Relaxed structures: P63/mmc BN(0001) on Immm CsS(011)

16 cells of BN(0001) on 3 of CsS(011), with [11-20] along [100]; the film is strained by +2.5% and −0.3% in the plane and +0.6% along its normal. The learned potential PET-MAD placed the film on the substrate, for up to three pairs of terminations. DFT then relaxed up to 6 Å on each side of the interface, with the rest of the substrate held and the rest of the film rigid, and the same atoms of each slab alone.

The interface (96 B, 24 Cs, 96 N and 24 S atoms), relaxed in r2SCAN+rVV10:
240
Lattice="5.1318 0 0 -2.5659 17.2792 0 0 0 53.76" pbc="T T F"
Cs -0.004 2.55 7.099
Cs 2.562 8.31 7.099
Cs -0.004 14.069 7.099
S 2.559 0.301 7.601
S -0.007 6.061 7.601
S 2.559 11.821 7.601
S 2.559 1.634 9.247
S -0.007 7.394 9.247
S 2.559 13.153 9.247
Cs 2.559 5.11 9.75
Cs -0.007 10.87 9.75
Cs 2.559 16.629 9.75
Cs 2.566 1.47 12.745
Cs 0 7.229 12.745
Cs 2.566 12.989 12.745
S 2.566 4.945 13.265
S 0 10.705 13.265
S 2.566 16.465 13.265
S 0 0.525 14.889
S 2.566 6.285 14.889
S 0 12.045 14.889
Cs 0 4.001 15.408
Cs 2.566 9.761 15.408
Cs 0 15.521 15.408
Cs 0 0.376 18.4
Cs 2.566 6.135 18.4
Cs 0 11.895 18.4
S 0 3.851 18.919
S 2.566 9.611 18.919
S 0 15.371 18.919
S 0 5.191 20.544
S 2.566 10.951 20.544
S 0 16.71 20.544
Cs 2.566 2.907 21.063
Cs 0 8.667 21.063
Cs 2.566 14.426 21.063
Cs 0.015 5.004 24.075
Cs 2.588 10.762 24.095
Cs 0.039 16.52 24.074
S 2.578 2.733 24.552
S 0.024 8.507 24.561
S 2.609 14.249 24.558
S 2.58 4.003 26.246
S 2.602 15.532 26.243
S 0.029 9.735 26.286
Cs 0.01 1.761 26.614
Cs 2.592 7.497 26.617
Cs 0.046 13.274 26.62
B 4.19 5.134 29.948
N 0.34 5.849 29.94
N 2.906 5.848 29.946
B 0.339 7.296 29.948
N 1.623 8.008 29.949
B -0.942 9.457 29.929
B 1.62 9.458 29.935
N 0.339 10.169 29.948
N 2.905 10.168 29.927
B 0.34 11.612 29.941
B 2.905 11.612 29.927
N -0.944 12.329 29.932
N 1.622 12.329 29.928
N 0.34 14.487 29.948
B 0.342 15.936 29.947
B 1.626 0.814 29.975
B 4.189 0.814 29.981
N 0.342 1.528 29.983
N 2.908 1.529 29.968
B 0.342 2.98 29.991
B 2.906 2.979 29.965
N 1.623 3.688 29.986
N 4.191 3.688 29.972
B 1.623 5.133 29.953
B 2.907 7.295 29.971
N -0.944 8.007 29.95
B -0.946 13.778 29.965
B 1.626 13.778 29.954
N 2.907 14.487 29.978
B -2.224 15.934 29.951
N -0.941 16.648 29.954
N 1.625 16.648 29.957
N 0.347 7.332 33.246
N 2.913 7.332 33.246
B -0.936 8.045 33.245
B 1.63 8.045 33.245
N -0.935 9.492 33.243
N 1.63 9.492 33.243
B 0.348 10.205 33.242
B 2.913 10.204 33.242
N 0.348 11.652 33.242
N 2.913 11.652 33.242
B -0.936 12.364 33.244
B 1.631 12.365 33.244
N -0.936 13.812 33.247
N 1.63 13.812 33.247
B 0.347 14.524 33.249
B 2.913 14.524 33.248
N 1.63 0.852 33.258
N 4.196 0.852 33.257
B 0.347 1.565 33.258
B 2.913 1.565 33.259
N 0.347 3.012 33.258
N 2.913 3.012 33.259
B 1.631 3.724 33.256
B 4.196 3.724 33.257
N 1.63 5.172 33.253
N 4.196 5.172 33.253
B 0.347 5.885 33.251
B 2.913 5.884 33.251
N -2.219 15.972 33.253
N 0.347 15.971 33.253
B -0.936 16.684 33.255
B 1.63 16.683 33.255
B 1.632 0.792 36.533
B 4.198 0.792 36.533
N 0.35 1.505 36.532
N 2.916 1.505 36.532
B 0.349 2.952 36.533
B 2.915 2.952 36.533
N 1.633 3.665 36.532
N 4.199 3.665 36.532
B 1.632 5.112 36.533
B 4.198 5.112 36.533
N 0.35 5.825 36.532
N 2.916 5.825 36.532
B 0.349 7.272 36.533
B 2.915 7.272 36.533
N -0.933 7.985 36.532
N 1.633 7.985 36.532
B -0.934 9.432 36.533
B 1.632 9.432 36.533
N 0.35 10.145 36.532
N 2.916 10.145 36.532
B 0.349 11.592 36.533
B 2.915 11.592 36.533
N -0.933 12.304 36.532
N 1.633 12.304 36.532
B -0.934 13.752 36.533
B 1.632 13.752 36.533
N 0.35 14.464 36.532
N 2.916 14.464 36.532
B -2.216 15.911 36.533
B 0.349 15.911 36.533
N -0.933 16.624 36.532
N 1.633 16.624 36.532
N 1.628 0.791 39.791
N 4.193 0.791 39.791
B 0.345 1.504 39.791
B 2.911 1.504 39.791
N 0.345 2.951 39.791
N 2.911 2.951 39.791
B 1.628 3.664 39.791
B 4.194 3.664 39.791
N 1.628 5.111 39.791
N 4.194 5.111 39.791
B 0.345 5.824 39.791
B 2.911 5.824 39.791
N 0.345 7.271 39.791
N 2.911 7.271 39.791
B -0.938 7.984 39.791
B 1.628 7.984 39.791
N -0.938 9.431 39.791
N 1.628 9.431 39.791
B 0.345 10.144 39.791
B 2.911 10.144 39.791
N 0.345 11.591 39.791
N 2.911 11.591 39.791
B -0.938 12.304 39.791
B 1.628 12.304 39.791
N -0.938 13.751 39.791
N 1.628 13.751 39.791
B 0.345 14.464 39.791
B 2.911 14.464 39.791
N -2.221 15.911 39.791
N 0.345 15.911 39.791
B -0.938 16.624 39.791
B 1.628 16.624 39.791
B 1.634 0.788 43.179
B 4.2 0.788 43.179
N 0.352 1.501 43.178
N 2.917 1.501 43.178
B 0.351 2.948 43.179
B 2.917 2.948 43.179
N 1.635 3.661 43.178
N 4.2 3.661 43.178
B 1.634 5.108 43.179
B 4.2 5.108 43.179
N 0.352 5.821 43.178
N 2.917 5.821 43.178
B 0.351 7.268 43.179
B 2.917 7.268 43.179
N -0.931 7.981 43.178
N 1.635 7.981 43.178
B -0.932 9.428 43.179
B 1.634 9.428 43.179
N 0.352 10.14 43.178
N 2.917 10.14 43.178
B 0.351 11.588 43.179
B 2.917 11.588 43.179
N -0.931 12.3 43.178
N 1.635 12.3 43.178
B -0.932 13.748 43.179
B 1.634 13.748 43.179
N 0.352 14.46 43.178
N 2.917 14.46 43.178
B -2.215 15.908 43.179
B 0.351 15.908 43.179
N -0.931 16.62 43.178
N 1.635 16.62 43.178
N 1.64 0.802 46.523
N 4.206 0.802 46.523
B 0.358 1.515 46.523
B 2.924 1.515 46.523
N 0.357 2.961 46.523
N 2.923 2.961 46.523
B 1.64 3.675 46.523
B 4.206 3.675 46.523
N 1.64 5.121 46.523
N 4.206 5.121 46.523
B 0.358 5.835 46.523
B 2.924 5.835 46.523
N 0.357 7.281 46.523
N 2.923 7.281 46.523
B -0.925 7.994 46.523
B 1.64 7.994 46.523
N -0.926 9.441 46.523
N 1.64 9.441 46.523
B 0.358 10.154 46.523
B 2.923 10.154 46.523
N 0.357 11.601 46.523
N 2.923 11.601 46.523
B -0.925 12.314 46.523
B 1.64 12.314 46.523
N -0.926 13.761 46.523
N 1.64 13.761 46.523
B 0.358 14.474 46.523
B 2.923 14.474 46.523
N -2.209 15.921 46.523
N 0.357 15.921 46.523
B -0.925 16.634 46.523
B 1.64 16.634 46.523

The strained slab of P63/mmc BN(0001) alone (96 B and 96 N atoms), relaxed in r2SCAN+rVV10:
192
Lattice="5.1318 0 0 -2.5659 17.2792 0 0 0 30.24" pbc="T T F"
B 1.639 0.843 6.758
B 4.205 0.843 6.758
N 0.356 1.556 6.758
N 2.922 1.556 6.758
B 0.356 3.003 6.759
B 2.922 3.003 6.758
N 1.639 3.716 6.758
N 4.205 3.716 6.758
B 1.639 5.163 6.758
B 4.205 5.163 6.758
N 0.356 5.876 6.758
N 2.921 5.876 6.758
B 0.357 7.323 6.758
B 2.923 7.323 6.758
N -0.927 8.036 6.758
N 1.639 8.036 6.758
B -0.927 9.483 6.759
B 1.639 9.483 6.758
N 0.356 10.196 6.758
N 2.922 10.196 6.758
B 0.356 11.642 6.758
B 2.922 11.643 6.758
N -0.927 12.356 6.758
N 1.639 12.355 6.758
B -0.926 13.803 6.758
B 1.639 13.803 6.758
N 0.356 14.516 6.758
N 2.922 14.516 6.758
B -2.21 15.962 6.758
B 0.356 15.962 6.758
N -0.927 16.675 6.758
N 1.638 16.675 6.758
N 1.634 0.859 10.107
N 4.2 0.859 10.107
B 0.351 1.572 10.107
B 2.917 1.572 10.107
N 0.351 3.019 10.107
N 2.917 3.019 10.107
B 1.634 3.732 10.107
B 4.2 3.732 10.108
N 1.635 5.179 10.107
N 4.201 5.179 10.107
B 0.352 5.891 10.108
B 2.918 5.891 10.108
N 0.351 7.339 10.107
N 2.917 7.339 10.107
B -0.931 8.051 10.107
B 1.634 8.051 10.108
N -0.931 9.499 10.108
N 1.634 9.499 10.108
B 0.351 10.211 10.108
B 2.918 10.212 10.108
N 0.351 11.659 10.107
N 2.917 11.659 10.108
B -0.932 12.372 10.108
B 1.634 12.371 10.107
N -0.932 13.819 10.108
N 1.633 13.818 10.107
B 0.351 14.531 10.107
B 2.916 14.531 10.107
N -2.215 15.979 10.107
N 0.351 15.979 10.108
B -0.932 16.691 10.107
B 1.634 16.691 10.107
B 1.625 0.858 13.492
B 4.191 0.858 13.492
N 0.343 1.571 13.492
N 2.909 1.571 13.492
B 0.342 3.018 13.492
B 2.908 3.018 13.492
N 1.626 3.73 13.492
N 4.191 3.73 13.492
B 1.625 5.178 13.492
B 4.191 5.178 13.492
N 0.343 5.89 13.492
N 2.909 5.89 13.492
B 0.342 7.337 13.492
B 2.908 7.337 13.492
N -0.94 8.05 13.492
N 1.626 8.05 13.492
B -0.941 9.497 13.492
B 1.625 9.497 13.492
N 0.343 10.21 13.492
N 2.909 10.21 13.492
B 0.342 11.657 13.492
B 2.908 11.657 13.492
N -0.94 12.37 13.492
N 1.626 12.37 13.492
B -0.941 13.817 13.492
B 1.625 13.817 13.492
N 0.343 14.53 13.492
N 2.909 14.53 13.492
B -2.224 15.977 13.492
B 0.342 15.977 13.492
N -0.94 16.69 13.492
N 1.626 16.69 13.492
N 1.621 0.857 16.75
N 4.186 0.857 16.75
B 0.338 1.57 16.751
B 2.904 1.57 16.751
N 0.338 3.017 16.75
N 2.903 3.017 16.75
B 1.621 3.73 16.751
B 4.187 3.73 16.751
N 1.621 5.177 16.75
N 4.186 5.177 16.75
B 0.338 5.89 16.751
B 2.904 5.89 16.751
N 0.338 7.337 16.75
N 2.903 7.337 16.75
B -0.945 8.05 16.751
B 1.621 8.05 16.751
N -0.945 9.496 16.75
N 1.621 9.496 16.75
B 0.338 10.21 16.751
B 2.904 10.21 16.751
N 0.338 11.656 16.75
N 2.903 11.656 16.75
B -0.945 12.369 16.751
B 1.621 12.369 16.751
N -0.945 13.816 16.75
N 1.62 13.816 16.75
B 0.338 14.529 16.751
B 2.904 14.529 16.751
N -2.228 15.976 16.75
N 0.338 15.976 16.75
B -0.945 16.689 16.751
B 1.621 16.689 16.751
B 1.627 0.854 20.139
B 4.193 0.854 20.139
N 0.344 1.566 20.137
N 2.91 1.566 20.137
B 0.344 3.014 20.139
B 2.91 3.014 20.139
N 1.627 3.726 20.137
N 4.193 3.726 20.137
B 1.627 5.174 20.139
B 4.193 5.174 20.139
N 0.344 5.886 20.137
N 2.91 5.886 20.137
B 0.344 7.334 20.139
B 2.91 7.334 20.139
N -0.938 8.046 20.137
N 1.627 8.046 20.137
B -0.939 9.493 20.139
B 1.627 9.493 20.139
N 0.344 10.206 20.137
N 2.91 10.206 20.137
B 0.344 11.653 20.139
B 2.91 11.653 20.139
N -0.938 12.366 20.137
N 1.627 12.366 20.137
B -0.939 13.813 20.139
B 1.627 13.813 20.139
N 0.344 14.526 20.137
N 2.91 14.526 20.137
B -2.222 15.973 20.139
B 0.344 15.973 20.139
N -0.938 16.686 20.137
N 1.627 16.686 20.137
N 1.633 0.867 23.482
N 4.199 0.867 23.482
B 0.35 1.58 23.483
B 2.916 1.58 23.483
N 0.35 3.027 23.482
N 2.916 3.027 23.482
B 1.633 3.74 23.483
B 4.199 3.74 23.483
N 1.633 5.187 23.482
N 4.199 5.187 23.482
B 0.35 5.9 23.483
B 2.916 5.9 23.483
N 0.35 7.347 23.482
N 2.916 7.347 23.482
B -0.932 8.06 23.483
B 1.633 8.06 23.483
N -0.933 9.507 23.482
N 1.633 9.507 23.482
B 0.35 10.22 23.483
B 2.916 10.22 23.483
N 0.35 11.667 23.482
N 2.916 11.667 23.482
B -0.932 12.38 23.483
B 1.633 12.38 23.483
N -0.933 13.827 23.482
N 1.633 13.827 23.482
B 0.35 14.54 23.483
B 2.916 14.54 23.483
N -2.216 15.986 23.482
N 0.35 15.986 23.482
B -0.932 16.7 23.483
B 1.633 16.7 23.483
